Relaxed point defects in Y2O2Se (P-3m1)

Each is one defect in a periodic cell, named by the atoms that it adds and removes. Nearby atoms may have rearranged, and its site needn't be the most stable one. Unless it was free, the lattice is the bulk crystal's, which may come from another functional.

One O vacancy (O19Se10Y20, charge +1, atomic moments summing to 0.5 μB), relaxed in r2SCAN:
49
Lattice="-5.7488 -3.3191 -6.8038 -5.7488 -3.3191 6.8038 -7.6651 6.6381 0" pbc="T T T"
Y -5.753 -1.11 -4.948
Y -9.572 -1.099 -4.823
Y -11.496 2.226 -4.806
O -13.405 1.121 -4.251
O -9.566 1.1 -4.251
O -7.591 -2.176 -4.198
O -3.91 -2.163 -4.18
O -13.409 -1.097 -2.558
O -9.603 -1.132 -2.558
O -15.351 2.189 -2.556
O -7.652 2.242 -2.557
O -11.464 2.194 -2.541
Y -11.519 -2.221 -1.997
Y -17.26 1.089 -2.002
Y -13.409 1.106 -1.977
Y -9.56 1.083 -1.982
Y -7.777 -2.287 -1.946
Y -5.739 1.242 -1.937
Y -11.374 4.359 -1.93
Se -5.746 -3.282 -0.062
Se -7.622 -0.024 -0.062
Se -13.427 -3.316 -0.011
Se -9.599 -3.33 -0.009
Se -15.338 0.014 0.018
Se -11.491 -0.021 0.009
Se -3.843 -0.01 -0.046
Se -9.539 3.309 0
Se -5.731 3.353 0.012
Se -7.666 6.627 -0.01
Y -7.668 -4.42 1.98
Y -13.408 -1.11 1.981
Y -9.577 -1.11 1.98
Y -5.741 -1.106 1.966
Y -11.484 2.211 1.955
Y -7.648 2.217 1.972
Y -9.566 5.529 1.982
O -7.67 -2.214 2.532
O -3.83 -2.21 2.522
O -13.408 1.124 2.523
O -9.56 1.107 2.524
O -5.746 1.105 2.528
O -11.487 -2.306 2.616
O -9.577 -1.073 4.247
O -5.754 -1.115 4.239
O -15.304 2.204 4.246
O -11.483 2.213 4.231
Y -7.666 -2.21 4.808
Y -13.393 1.122 4.802
Y -9.571 1.134 4.807

One Y vacancy (O20Se10Y19, charge -3), loosely relaxed in r2SCAN:
49
Lattice="-5.7488 -3.3191 -6.8038 -5.7488 -3.3191 6.8038 -7.6651 6.6381 0" pbc="T T T"
Y -9.559 -1.107 -4.831
Y -11.505 2.237 -4.842
O -13.409 1.067 -4.278
O -9.608 1.116 -4.272
O -8.002 -2.409 -4.176
O -11.18 4.253 -4.207
O -13.399 -1.129 -2.564
O -9.629 -1.032 -2.531
O -15.287 2.13 -2.537
O -11.554 2.171 -2.541
O -7.751 2.223 -2.525
O -5.77 -1.113 -2.443
Y -3.881 -2.182 -2.076
Y -5.76 1.063 -2.068
Y -7.661 -2.21 -2.04
Y -13.415 1.075 -1.993
Y -9.624 1.127 -1.991
Y -11.474 -2.223 -1.95
Y -17.234 1.105 -1.948
Se -13.39 -3.306 0.002
Se -9.551 -3.308 -0.034
Se -19.15 0.002 -0.002
Se -15.306 -0.02 -0.038
Se -11.504 0.012 -0.012
Se -7.667 0.018 0.004
Se -3.845 -0.009 -0.029
Se -13.398 3.304 0.005
Se -9.612 3.317 -0.005
Se -5.761 3.287 -0.034
Y -7.674 -4.415 1.978
Y -13.416 -1.109 1.989
Y -9.581 -1.13 1.978
Y -5.726 -1.101 1.977
Y -1.91 -1.093 1.973
Y -11.495 2.198 1.997
Y -7.658 2.199 1.972
O -9.569 1.104 2.549
O -5.749 1.106 2.549
O -7.62 -2.189 2.555
O -11.502 -1.837 2.611
O -13.413 1.125 2.554
O -11.497 4.404 2.558
O -5.712 -1.097 4.247
O -7.643 -4.364 4.277
O -9.512 -1.127 4.271
O -11.481 2.192 4.255
Y -13.433 1.126 4.837
Y -9.554 1.064 4.839
Y -7.625 -2.194 4.865

One interstitial Y atom (O20Se10Y21, charge +2, atomic moments summing to 0.9 μB), loosely relaxed in r2SCAN:
51
Lattice="-5.7488 -3.3191 -6.8038 -5.7488 -3.3191 6.8038 -7.6651 6.6381 0" pbc="T T T"
Se -13.394 3.324 -6.744
Y -11.283 2.063 -5.032
Y -9.547 -1.155 -4.837
O -3.844 -2.212 -4.253
O -13.375 1.13 -4.262
O -9.506 1.071 -4.3
O -7.634 -2.237 -4.238
Y -13.406 3.32 -3.449
O -13.423 -1.181 -2.57
O -9.644 -1.072 -2.564
O -5.777 -1.133 -2.607
O -15.303 2.221 -2.612
O -11.522 2.238 -2.629
O -7.657 2.231 -2.578
Y -11.515 -2.253 -2.02
Y -17.23 1.104 -2.03
Y -5.752 1.095 -2.032
Y -9.602 1.153 -2.027
Y -3.656 -2.104 -1.878
Y -13.393 0.898 -1.872
Y -7.859 -2.067 -1.838
Se -5.757 -3.321 -0.113
Se -13.439 -3.3 -0.033
Se -9.579 -3.324 -0.031
Se -15.319 0.01 -0.034
Se -11.463 -0.015 -0.029
Se -3.856 0.039 -0.029
Se -7.668 0.064 -0.021
Se -9.547 3.278 -0.033
Se -5.735 3.253 -0.036
Y -11.507 -4.206 1.807
Y -9.752 5.42 1.811
Y -5.782 -1.115 1.943
Y -11.516 2.188 1.944
Y -7.67 -4.422 1.969
Y -13.385 -1.065 1.959
Y -9.546 -1.068 1.965
Y -7.653 2.224 1.973
O -7.661 -2.209 2.513
O -11.476 -2.132 2.511
O -13.417 1.124 2.515
O -9.588 1.118 2.514
O -5.746 1.088 2.518
O -11.559 4.382 2.496
O -7.593 -4.38 4.249
O -9.565 -1.116 4.231
O -5.734 -1.125 4.23
O -11.492 2.211 4.233
Y -7.637 -2.186 4.8
Y -13.373 1.116 4.801
Y -9.604 1.072 4.779

O in place of one Y atom (O21Se10Y19, charge -1), loosely relaxed in r2SCAN:
50
Lattice="-5.7488 -3.3191 -6.8038 -5.7488 -3.3191 6.8038 -7.6651 6.6381 0" pbc="T T T"
Se -13.382 3.317 -6.741
Y -9.579 -1.135 -4.782
Y -11.481 2.213 -4.766
O -7.956 -2.386 -4.196
O -13.423 1.072 -4.239
O -9.581 1.087 -4.224
O -11.182 4.246 -4.164
O -13.412 -1.143 -2.541
O -9.622 -1.086 -2.498
O -15.337 2.151 -2.497
O -11.55 2.157 -2.489
O -7.739 2.218 -2.463
O -5.758 -1.101 -2.423
Y -7.607 -2.18 -2.091
Y -11.494 -2.195 -2.008
Y -3.88 -2.193 -2.033
Y -17.24 1.082 -1.982
Y -13.429 1.079 -1.955
Y -5.745 1.065 -2.005
Y -9.622 1.106 -1.942
Se -5.824 -3.337 0.022
Se -15.293 -0.066 -0.003
Se -11.514 -0.018 0.017
Se -7.707 -0.034 0.029
Se -3.838 0.003 -0.007
Se -9.604 3.343 0.017
Se -5.706 3.316 -0.001
Se -13.248 -3.324 0.13
Se -9.696 -3.348 0.123
O -11.414 -4.262 0.226
Y -5.749 -1.109 1.978
Y -1.932 -1.102 2.007
Y -11.517 2.206 1.982
Y -7.671 2.219 1.976
Y -13.401 -1.094 2.076
Y -9.583 -1.074 2.066
Y -15.316 2.183 2.062
O -5.768 1.113 2.548
O -7.652 -2.212 2.579
O -13.401 1.11 2.597
O -9.593 1.151 2.563
O -11.516 4.398 2.561
O -11.48 -1.842 2.672
O -5.72 -1.089 4.248
O -7.612 -4.38 4.326
O -9.473 -1.06 4.339
O -11.499 2.208 4.265
Y -9.595 1.123 4.809
Y -7.635 -2.219 4.851
Y -13.417 1.09 4.854

O in place of one Y atom (O21Se10Y19, charge -3), loosely relaxed in r2SCAN:
50
Lattice="-5.7488 -3.3191 -6.8038 -5.7488 -3.3191 6.8038 -7.6651 6.6381 0" pbc="T T T"
Y -9.6 -1.035 -4.854
Y -11.471 2.292 -4.854
O -13.357 1.086 -4.291
O -9.579 1.171 -4.292
O -7.762 -2.267 -4.222
O -11.156 4.315 -4.223
O -9.046 -3.001 -3.835
O -13.363 -1.106 -2.556
O -11.509 2.232 -2.553
O -9.569 -0.913 -2.527
O -15.17 2.125 -2.528
O -7.698 2.257 -2.536
O -5.769 -1.093 -2.445
Y -3.855 -2.135 -2.096
Y -5.716 1.091 -2.083
Y -11.398 -2.175 -1.989
Y -17.156 1.142 -1.98
Y -13.337 1.091 -1.99
Y -9.58 1.196 -1.999
Y -7.645 -2.194 -1.95
Se -3.779 0.038 -0.068
Se -11.442 -6.603 -0.012
Se -13.346 -3.295 0.001
Se -9.526 -3.289 -0.024
Se -15.266 0.011 -0.041
Se -11.445 0.033 -0.02
Se -7.617 0.043 -0.001
Se -13.346 3.347 0.002
Se -5.72 3.317 -0.041
Se -9.575 3.35 -0.016
Y -7.62 -4.377 1.973
Y -13.37 -1.082 1.972
Y -9.522 -1.105 1.979
Y -5.619 -1.044 1.977
Y -11.46 2.18 1.995
Y -7.643 2.231 1.968
Y -9.543 5.486 1.955
O -7.543 -2.143 2.539
O -13.379 1.143 2.545
O -9.528 1.121 2.546
O -5.782 1.182 2.526
O -11.439 4.332 2.54
O -11.453 -1.811 2.6
O -5.635 -1.053 4.231
O -7.593 -4.332 4.262
O -9.455 -1.103 4.263
O -11.437 2.199 4.264
Y -7.558 -2.16 4.836
Y -9.507 1.089 4.838
Y -13.384 1.159 4.828

O in place of one Y atom (O21Se10Y19, charge -5), loosely relaxed in r2SCAN:
50
Lattice="-5.7488 -3.3191 -6.8038 -5.7488 -3.3191 6.8038 -7.6651 6.6381 0" pbc="T T T"
Y -9.604 -1.13 -4.858
Y -11.556 2.141 -4.89
O -13.475 1.024 -4.31
O -9.667 1.059 -4.313
O -11.095 4.092 -4.279
O -8.108 -2.483 -4.189
O -13.421 -1.126 -2.597
O -9.699 -1.064 -2.552
O -15.349 2.083 -2.557
O -11.605 2.119 -2.595
O -7.839 2.188 -2.575
O -5.992 -1.246 -2.464
Y -3.933 -2.016 -2.262
Y -5.633 0.915 -2.254
Y -9.641 -5.565 -1.976
Y -11.543 -2.252 -1.972
Y -7.789 -2.282 -2.029
Y -13.441 1.08 -2.012
Y -9.676 1.114 -2.023
Se -15.364 0.004 -0.071
Se -11.542 -0.013 -0.06
Se -5.78 3.211 -0.07
Se -9.646 -3.353 -0.038
Se -13.429 -3.34 -0.001
Se -7.711 -0.009 -0.026
Se -3.865 -0.029 -0.036
Se -13.433 3.294 -0.027
Se -9.67 3.302 -0.048
Se -7.698 6.612 -0.009
Y -5.7 -1.087 1.941
Y -11.542 2.156 1.947
Y -7.719 2.158 1.921
Y -9.612 5.496 1.945
Y -7.785 -4.341 2.043
Y -9.582 -1.259 2.041
Y -13.523 -1.077 1.952
O -7.497 -2.114 2.486
O -11.601 -1.681 2.549
O -13.431 1.108 2.5
O -9.609 1.134 2.504
O -5.793 1.106 2.519
O -11.518 4.367 2.524
O -9.546 -3.294 3.509
O -5.715 -1.093 4.226
O -11.518 2.189 4.224
O -9.509 -0.919 4.285
O -15.138 2.167 4.298
Y -7.786 -2.288 4.735
Y -13.4 1.034 4.806
Y -9.58 1.135 4.816

O in place of one Y atom (O21Se10Y19, charge -4, atomic moments summing to 0.7 μB), loosely relaxed in r2SCAN:
50
Lattice="-5.7488 -3.3191 -6.8038 -5.7488 -3.3191 6.8038 -7.6651 6.6381 0" pbc="T T T"
Y -11.455 2.254 -4.859
Y -9.442 -1.198 -4.744
O -7.534 -2.12 -4.293
O -13.356 1.139 -4.3
O -9.55 1.146 -4.295
O -11.137 4.282 -4.23
O -9.591 -3.331 -3.37
O -13.367 -1.083 -2.588
O -11.48 2.215 -2.553
O -9.512 -0.888 -2.514
O -15.098 2.18 -2.513
O -7.679 2.271 -2.543
O -5.672 -1.05 -2.393
Y -9.508 -5.335 -2.099
Y -11.286 -2.267 -2.108
Y -7.645 -2.196 -2.13
Y -3.831 -2.158 -2.096
Y -5.716 1.105 -2.084
Y -13.308 1.08 -2.01
Y -9.546 1.215 -2.002
Se -15.284 0.04 -0.073
Se -11.432 -0.003 -0.05
Se -13.327 -3.263 -0.041
Se -9.547 -3.297 0.024
Se -5.698 -3.276 0.001
Se -19.077 0.037 -0.039
Se -7.619 0.023 -0.008
Se -3.792 0.024 -0.016
Se -5.684 3.315 -0.046
Se -9.559 3.419 -0.023
Y -7.664 2.287 1.947
Y -7.617 -4.384 1.976
Y -13.381 -1.101 1.959
Y -9.52 -1.099 1.985
Y -11.454 2.168 1.966
Y -5.572 -1.005 2.068
Y -1.94 -0.918 2.071
O -7.606 -2.181 2.534
O -13.377 1.13 2.526
O -9.52 1.12 2.522
O -5.835 1.239 2.459
O -11.424 4.273 2.476
O -11.459 -1.809 2.588
O -11.428 2.197 4.227
O -7.595 -4.365 4.266
O -5.846 -1.177 4.295
O -9.495 -1.089 4.267
Y -9.492 1.127 4.809
Y -13.341 1.173 4.81
Y -7.642 -2.202 4.854

Se in place of one Y atom (O20Se11Y19, charge +1), loosely relaxed in r2SCAN:
50
Lattice="-5.7488 -3.3191 -6.8038 -5.7488 -3.3191 6.8038 -7.6651 6.6381 0" pbc="T T T"
Y -9.589 -1.153 -4.795
Y -11.452 2.179 -4.752
O -7.734 -2.269 -4.309
O -11.341 4.331 -4.251
O -13.423 1.091 -4.245
O -9.568 1.051 -4.236
O -7.696 -4.425 -2.525
O -13.435 -1.167 -2.546
O -9.579 -1.166 -2.521
O -5.709 -1.092 -2.465
O -11.506 2.174 -2.512
O -7.694 2.186 -2.522
Y -7.547 -2.155 -2.115
Y -11.501 -2.198 -2.045
Y -3.854 -2.201 -2.023
Y -17.231 1.098 -2.05
Y -13.423 1.087 -1.972
Y -9.591 1.078 -1.956
Y -5.726 1.064 -2.023
Se -5.814 -3.337 -0.013
Se -15.313 -0.061 -0.024
Se -11.512 -0.033 -0.022
Se -7.695 -0.043 -0.002
Se -3.807 0.017 -0.013
Se -5.73 3.338 -0.019
Se -9.571 3.363 -0.009
Se -11.467 -6.515 0.121
Se -13.26 -3.41 0.121
Se -9.704 -3.41 0.123
Se -11.471 -4.46 1.343
Y -5.766 -1.111 1.944
Y -11.53 2.218 1.929
Y -13.396 -1.122 2.025
Y -9.59 -1.064 2.015
Y -1.943 -1.115 2.008
Y -15.307 2.174 2.016
Y -7.685 2.221 1.957
O -7.67 -2.223 2.535
O -3.86 -2.215 2.526
O -13.406 1.069 2.538
O -5.774 1.098 2.528
O -9.629 1.156 2.528
O -11.469 -2.012 2.578
O -11.565 2.23 4.243
O -5.751 -1.115 4.283
O -9.505 -1.039 4.296
O -15.261 2.224 4.287
Y -7.683 -2.234 4.762
Y -13.422 1.015 4.774
Y -9.658 1.155 4.757

Se in place of one Y atom (O20Se11Y19, charge -5), loosely relaxed in r2SCAN:
50
Lattice="-5.7488 -3.3191 -6.8038 -5.7488 -3.3191 6.8038 -7.6651 6.6381 0" pbc="T T T"
Y -11.484 2.281 -4.884
Y -9.52 -1.172 -4.77
Se -6.832 -1.717 -4.491
O -13.367 1.129 -4.325
O -9.592 1.141 -4.313
O -11.114 4.281 -4.224
O -9.405 -3.227 -3.573
O -13.376 -1.061 -2.632
O -11.494 2.207 -2.569
O -7.697 2.229 -2.57
O -9.579 -0.908 -2.501
O -15.141 2.122 -2.5
Y -9.512 -5.401 -2.081
Y -11.336 -2.254 -2.092
Y -3.801 -2.164 -2.073
O -5.584 -1.014 -2.145
Y -5.701 1.113 -2.07
Y -7.673 -2.217 -1.984
Y -13.323 1.079 -2.019
Y -9.569 1.191 -2.019
Se -13.395 -3.178 -0.196
Se -15.277 0.013 -0.085
Se -11.444 -0.004 -0.062
Se -5.69 3.303 -0.062
Se -9.549 -3.31 -0.014
Se -7.623 0.038 -0.013
Se -3.723 0.058 -0.015
Se -13.345 3.328 0.001
Se -9.564 3.381 -0.036
Y -7.611 -4.393 1.944
Y -13.379 -1.157 1.933
Y -9.502 -1.119 1.949
Y -11.462 2.136 1.935
Y -7.664 2.281 1.915
Y -5.528 -1.001 2.015
Y -1.946 -1.002 2.043
O -7.572 -2.181 2.511
O -13.385 1.09 2.491
O -9.514 1.107 2.482
O -5.856 1.21 2.468
O -11.441 4.246 2.485
O -11.44 -1.784 2.589
O -7.58 -4.361 4.233
O -9.467 -1.102 4.23
O -5.765 -1.139 4.233
O -11.429 2.152 4.179
Y -7.594 -2.19 4.82
Y -13.354 1.131 4.768
Y -9.504 1.114 4.762
Se -13.278 3.247 6.609

Se in place of one Y atom (O20Se11Y19, charge -2, atomic moments summing to 0.8 μB), loosely relaxed in r2SCAN:
50
Lattice="-5.7488 -3.3191 -6.8038 -5.7488 -3.3191 6.8038 -7.6651 6.6381 0" pbc="T T T"
Y -9.579 -1.062 -4.865
Y -11.544 2.214 -4.85
Se -5.781 -2.075 -4.468
O -13.41 1.026 -4.3
O -9.632 1.118 -4.293
O -11.334 4.375 -4.274
O -7.809 -2.246 -4.24
O -13.396 -1.12 -2.573
O -9.584 -1.072 -2.571
O -15.31 2.182 -2.578
O -11.525 2.204 -2.57
O -7.768 2.219 -2.555
O -5.753 -0.981 -2.205
Y -9.57 -5.526 -2.002
Y -11.476 -2.221 -1.969
Y -3.867 -2.176 -1.997
Y -13.415 1.098 -2.02
Y -9.62 1.114 -2.01
Y -5.754 1.174 -2.033
Y -7.661 -2.193 -1.949
Se -9.56 -3.305 -0.052
Se -13.4 -3.302 -0.027
Se -15.33 0.005 -0.047
Se -11.51 0.021 -0.047
Se -7.686 0.036 0.012
Se -3.79 0.019 0.016
Se -13.394 3.298 -0.012
Se -9.602 3.32 -0.023
Se -5.768 3.323 -0.042
Y -7.668 -4.382 1.933
Y -13.412 -1.12 1.949
Y -9.594 -1.122 1.964
Y -5.718 -1.089 1.951
Y -11.483 2.194 1.968
Y -7.659 2.18 1.961
Y -9.536 5.517 1.96
O -7.62 -2.195 2.525
O -13.427 1.125 2.499
O -9.568 1.107 2.532
O -5.733 1.119 2.531
O -11.481 4.413 2.525
O -11.507 -1.825 2.618
O -7.685 -4.409 4.221
O -5.721 -1.089 4.213
O -11.483 2.186 4.214
O -9.502 -1.103 4.258
Y -13.441 1.094 4.75
Y -7.636 -2.194 4.815
Y -9.548 1.09 4.821
Se -13.396 3.222 6.614

Se in place of one Y atom (O20Se11Y19, charge -4, atomic moments summing to 0.7 μB), relaxed in r2SCAN:
50
Lattice="-5.7488 -3.3191 -6.8038 -5.7488 -3.3191 6.8038 -7.6651 6.6381 0" pbc="T T T"
Y -11.471 2.267 -4.878
Y -9.562 -1.149 -4.775
Se -6.698 -1.521 -4.518
O -13.369 1.119 -4.309
O -9.591 1.137 -4.303
O -11.127 4.276 -4.225
O -9.309 -3.165 -3.644
O -13.376 -1.092 -2.601
O -11.493 2.205 -2.564
O -7.691 2.23 -2.564
O -9.59 -0.912 -2.507
O -15.13 2.144 -2.515
O -5.677 -1.086 -2.257
Y -9.499 -5.432 -2.069
Y -11.359 -2.242 -2.076
Y -3.802 -2.188 -2.081
Y -5.716 1.113 -2.083
Y -7.744 -2.249 -1.994
Y -13.322 1.074 -2.004
Y -9.567 1.188 -2.005
Se -13.401 -3.239 -0.138
Se -15.278 0.004 -0.084
Se -11.447 -0.011 -0.053
Se -5.698 3.298 -0.061
Se -9.555 -3.322 -0.023
Se -7.614 0.031 -0.023
Se -3.742 0.048 -0.043
Se -13.351 3.339 -0.003
Se -9.566 3.38 -0.034
Y -13.378 -1.14 1.946
Y -9.496 -1.114 1.948
Y -11.465 2.144 1.939
Y -15.277 2.241 1.943
Y -7.669 2.268 1.926
Y -5.525 -1.005 2.009
Y -1.932 -1.021 2.026
O -7.561 -2.181 2.512
O -13.386 1.096 2.5
O -9.523 1.108 2.495
O -5.851 1.208 2.48
O -11.412 4.264 2.492
O -11.435 -1.773 2.594
O -7.59 -4.369 4.235
O -9.465 -1.109 4.236
O -5.728 -1.129 4.231
O -11.435 2.167 4.198
Y -7.583 -2.197 4.797
Y -13.363 1.131 4.779
Y -9.519 1.1 4.773
Se -13.307 3.255 6.654

Y in place of one O atom (O19Se10Y21, charge +1, atomic moments summing to 1.4 μB), loosely relaxed in r2SCAN:
50
Lattice="-5.7488 -3.3191 -6.8038 -5.7488 -3.3191 6.8038 -7.6651 6.6381 0" pbc="T T T"
Se -5.767 -3.31 -6.78
Y -11.499 2.199 -4.89
Y -9.614 -1.066 -4.845
Y -5.77 -1.116 -4.744
O -7.733 -2.265 -4.295
O -13.399 1.092 -4.282
O -9.571 1.108 -4.318
O -11.445 4.407 -4.299
O -9.688 -1.112 -2.59
O -15.368 2.093 -2.579
O -11.448 2.125 -2.62
O -7.731 2.311 -2.611
O -13.409 -1.088 -2.536
Y -5.771 1.447 -2.151
Y -7.974 -2.411 -2.144
Y -9.557 1.071 -2.058
Y -11.215 4.248 -2.138
Y -13.395 1.107 -2.028
Y -11.555 -2.19 -1.917
Y -17.256 1.04 -1.921
Y -5.772 -1.11 -0.85
Se -13.418 -3.332 0.019
Se -9.615 -3.336 0.036
Se -15.321 0.024 -0.012
Se -11.482 0.02 -0.013
Se -7.829 0.121 0.039
Se -3.688 0.07 0.05
Se -13.375 3.126 0.026
Se -9.555 3.295 0
Se -5.752 3.329 0.001
Y -13.438 -1.068 1.91
Y -7.647 -4.402 1.965
Y -9.571 -1.093 1.97
Y -11.46 2.193 2.01
Y -7.657 2.226 2.009
Y -9.558 5.461 1.967
Y -5.727 -1.099 2.21
O -7.635 -2.182 2.545
O -11.503 -2.148 2.5
O -13.394 1.14 2.525
O -9.563 1.128 2.561
O -5.775 1.083 2.57
O -11.525 4.404 2.574
O -9.53 -1.031 4.228
O -15.25 2.242 4.223
O -11.474 2.195 4.277
O -5.748 -1.111 4.352
Y -7.687 -2.209 4.826
Y -9.547 1.146 4.844
Y -13.394 1.153 4.818

Y in place of one O atom (O19Se10Y21, charge +3), loosely relaxed in r2SCAN:
50
Lattice="-5.7488 -3.3191 -6.8038 -5.7488 -3.3191 6.8038 -7.6651 6.6381 0" pbc="T T T"
Y -5.776 -1.111 -4.9
Y -11.507 2.21 -4.912
Y -9.607 -1.045 -4.849
O -7.675 -2.229 -4.277
O -3.856 -2.186 -4.276
O -13.403 1.083 -4.289
O -9.583 1.12 -4.317
O -13.409 -1.109 -2.554
O -9.653 -1.105 -2.592
O -15.351 2.131 -2.578
O -11.486 2.173 -2.632
O -7.711 2.298 -2.624
Y -7.959 -2.396 -2.131
Y -9.613 1.111 -2.083
Y -5.789 1.423 -2.128
Y -11.247 4.269 -2.117
Y -13.404 1.049 -2.047
Y -11.545 -2.161 -1.899
Y -17.214 1.016 -1.903
Y -5.795 -1.105 -0.555
Se -7.887 0.137 -0.056
Se -13.383 3.082 -0.05
Se -13.433 -3.314 0.004
Se -9.588 -3.321 0.021
Se -15.317 0.012 -0.003
Se -11.486 0.01 -0.014
Se -3.664 0.086 0.005
Se -9.562 3.307 -0.028
Se -5.758 3.329 -0.013
Se -7.676 6.624 0.006
Y -13.436 -1.061 1.9
Y -7.665 -4.411 1.963
Y -9.585 -1.111 1.968
Y -11.441 2.179 2.002
Y -7.655 2.221 1.99
Y -9.541 5.459 1.965
Y -5.689 -1.093 2.357
O -11.506 -2.224 2.526
O -9.545 1.095 2.539
O -13.4 1.162 2.512
O -7.607 -2.166 2.553
O -5.758 1.081 2.568
O -11.504 4.403 2.579
O -7.631 -4.406 4.218
O -9.568 -1.077 4.226
O -11.46 2.179 4.265
O -5.717 -1.103 4.437
Y -7.658 -2.193 4.826
Y -9.547 1.123 4.831
Y -13.396 1.158 4.802

Y in place of one O atom (O19Se10Y21, charge +5), loosely relaxed in r2SCAN:
50
Lattice="-5.7488 -3.3191 -6.8038 -5.7488 -3.3191 6.8038 -7.6651 6.6381 0" pbc="T T T"
Y -9.631 -1.055 -4.776
Y -11.525 2.291 -4.661
O -9.559 1.072 -4.203
O -13.398 1.165 -4.155
O -4.24 -2.099 -3.866
O -7.305 -2.04 -3.886
Y -5.656 -1.089 -2.614
O -7.661 2.368 -2.581
O -9.692 -1.218 -2.548
O -13.391 -1.059 -2.511
O -15.443 2.101 -2.519
O -11.364 2.114 -2.435
Y -11.599 -2.241 -1.989
Y -17.32 1.016 -2.022
Y -9.502 0.978 -1.962
Y -13.395 1.107 -1.893
Y -8.11 -2.515 -1.783
Y -5.764 1.71 -1.694
Y -10.982 4.111 -1.65
Se -7.503 -0.104 -0.265
Se -5.733 -3.198 -0.224
Se -3.901 -0.031 -0.202
Se -13.577 -3.273 -0.034
Se -7.742 6.519 -0.037
Se -9.684 -3.358 0.124
Se -11.478 -0.092 0.09
Se -15.402 0.074 0.105
Se -9.322 3.199 0.112
Se -5.729 3.572 0.148
Y -11.692 -4.503 1.349
Y -11.438 2.195 1.92
Y -7.664 -4.382 1.997
Y -13.492 -1.052 1.984
Y -9.565 -1.081 2.034
Y -5.734 -1.111 1.972
Y -7.587 2.245 2.054
Y -9.541 5.455 2.065
O -7.68 -2.187 2.5
O -3.843 -2.216 2.468
O -9.483 1.116 2.501
O -5.748 1.074 2.502
O -13.41 1.216 2.458
O -11.494 -2.692 2.967
O -15.292 2.188 4.223
O -11.459 2.207 4.189
O -5.773 -1.132 4.26
O -9.602 -0.961 4.252
Y -13.362 1.203 4.725
Y -7.716 -2.201 4.763
Y -9.549 1.24 4.789

Y in place of one O atom (O19Se10Y21, charge -1), loosely relaxed in r2SCAN:
50
Lattice="-5.7488 -3.3191 -6.8038 -5.7488 -3.3191 6.8038 -7.6651 6.6381 0" pbc="T T T"
Se -5.773 -3.307 -6.768
Y -11.495 2.187 -4.869
Y -9.596 -1.09 -4.829
Y -5.756 -1.12 -4.618
O -7.772 -2.292 -4.313
O -13.396 1.091 -4.271
O -9.56 1.094 -4.317
O -11.365 4.345 -4.333
O -9.706 -1.153 -2.574
O -15.408 2.091 -2.563
O -11.39 2.098 -2.606
O -7.723 2.334 -2.601
O -13.412 -1.067 -2.535
Y -5.773 1.377 -2.164
Y -11.266 4.262 -2.152
Y -7.896 -2.369 -2.122
Y -9.49 1.027 -2.047
Y -13.385 1.18 -2.019
Y -11.565 -2.205 -1.929
Y -17.287 1.062 -1.929
Y -5.746 -1.1 -1.08
Se -13.417 -3.339 0.019
Se -9.623 -3.336 0.04
Se -15.315 0.028 -0.025
Se -11.482 0.033 -0.029
Se -9.556 3.298 0.004
Se -5.741 3.319 0
Se -3.722 0.046 0.102
Se -7.773 0.079 0.091
Se -13.394 3.19 0.076
Y -13.438 -1.075 1.917
Y -7.65 -4.4 1.972
Y -9.573 -1.089 1.973
Y -11.475 2.207 2
Y -7.659 2.228 2.008
Y -9.564 5.482 1.987
Y -5.753 -1.105 2.145
O -11.511 -2.059 2.465
O -13.38 1.132 2.519
O -7.657 -2.192 2.551
O -3.872 -2.235 2.576
O -5.791 1.087 2.571
O -9.575 1.153 2.559
O -9.54 -0.982 4.231
O -15.219 2.216 4.229
O -5.781 -1.12 4.324
O -11.483 2.205 4.278
Y -7.758 -2.244 4.821
Y -13.389 1.148 4.826
Y -9.548 1.165 4.842

Y in place of one O atom (O19Se10Y21, charge -3, atomic moments summing to 1.4 μB), loosely relaxed in r2SCAN:
50
Lattice="-5.7488 -3.3191 -6.8038 -5.7488 -3.3191 6.8038 -7.6651 6.6381 0" pbc="T T T"
Se -5.757 -3.317 -6.762
Y -11.488 2.191 -4.857
Y -9.595 -1.107 -4.81
Y -5.764 -1.107 -4.58
O -7.751 -2.28 -4.344
O -13.375 1.086 -4.271
O -9.568 1.095 -4.327
O -11.329 4.33 -4.328
O -9.761 -1.074 -2.571
O -15.321 2.007 -2.561
O -11.387 2.101 -2.593
O -7.823 2.339 -2.596
O -13.406 -1.085 -2.53
Y -5.768 1.52 -2.175
Y -8.017 -2.436 -2.146
Y -11.251 4.27 -2.146
Y -9.619 -5.482 -1.95
Y -11.536 -2.261 -1.952
Y -9.498 1.032 -2.035
Y -13.361 1.156 -2.012
Y -5.794 -1.081 -1.167
Se -13.432 -3.332 0.021
Se -15.311 0.023 -0.019
Se -11.484 0.017 -0.009
Se -9.55 3.314 0.023
Se -5.735 3.332 0.041
Se -9.643 -3.34 0.082
Se -3.757 0.029 0.108
Se -7.787 0.074 0.105
Se -13.387 3.213 0.07
Y -13.431 -1.077 1.939
Y -7.645 -4.402 1.969
Y -9.575 -1.093 2
Y -11.474 2.195 2.013
Y -7.659 2.231 2.018
Y -9.569 5.493 2.002
Y -5.727 -1.105 2.135
O -11.514 -2.086 2.442
O -7.645 -2.215 2.527
O -13.374 1.15 2.501
O -11.533 4.39 2.55
O -5.818 1.084 2.557
O -9.557 1.17 2.555
O -9.431 -0.996 4.237
O -15.188 2.184 4.229
O -5.86 -1.172 4.323
O -11.474 2.311 4.279
Y -7.756 -2.288 4.823
Y -13.311 1.133 4.802
Y -9.597 1.148 4.822
